Relaxed crystal structures

CsLiSe (P4/nmm), relaxed in HSEsol:
{"group": "P4/nmm", "origin": 2, "cell": {"a": 4.624, "c": 7.851}, "sites": [["Cs", "2c", 0.25, 0.25, 0.34], ["Li", "2a", 0.75, 0.25, 0], ["Se", "2c", 0.25, 0.25, 0.8331]]}

NaLiS (P4/nmm), relaxed in HSEsol:
{"group": "P4/nmm", "origin": 2, "cell": {"a": 3.984, "c": 6.448}, "sites": [["Na", "2c", 0.25, 0.25, 0.3502], ["Li", "2a", 0.75, 0.25, 0], ["S", "2c", 0.25, 0.25, 0.7838]]}

LiBeAs (P4/nmm), relaxed in HSEsol:
{"group": "P4/nmm", "origin": 2, "cell": {"a": 3.712, "c": 6.131}, "sites": [["Li", "2c", 0.25, 0.25, 0.3486], ["Be", "2a", 0.75, 0.25, 0], ["As", "2c", 0.25, 0.25, 0.7768]]}

Li2Te (P4/nmm), relaxed in HSEsol:
{"group": "P4/nmm", "origin": 2, "cell": {"a": 4.241, "c": 6.924}, "sites": [["Li", "2c", 0.25, 0.25, 0.3532], ["Li", "2a", 0.75, 0.25, 0], ["Te", "2c", 0.25, 0.25, 0.7511]]}

Li2Se (P4/nmm), relaxed in HSEsol:
{"group": "P4/nmm", "origin": 2, "cell": {"a": 3.926, "c": 6.412}, "sites": [["Li", "2c", 0.25, 0.25, 0.3622], ["Li", "2a", 0.75, 0.25, 0], ["Se", "2c", 0.25, 0.25, 0.756]]}

LiCuS (P4/nmm), relaxed in HSEsol:
{"group": "P4/nmm", "origin": 2, "cell": {"a": 3.688, "c": 6.041}, "sites": [["Li", "2c", 0.25, 0.25, 0.346], ["Cu", "2a", 0.75, 0.25, 0], ["S", "2c", 0.25, 0.25, 0.7493]]}

LiCuS (Ibam), relaxed in HSEsol:
{"group": "Ibam", "cell": {"a": 5.663, "b": 10.95, "c": 5.841}, "sites": [["Li", "8g", 0, 0.2369, 0.25], ["Cu", "4c", 0, 0, 0], ["Cu", "4b", 0.5, 0, 0.25], ["S", "8j", 0.2789, 0.1317, 0]]}

LiCuS (F-43m), relaxed in HSEsol:
{"group": "F-43m", "cell": {"a": 5.507}, "sites": [["S", "4a", 0, 0, 0], ["Cu", "4c", 0.25, 0.25, 0.25], ["Li", "4d", 0.75, 0.75, 0.75]]}
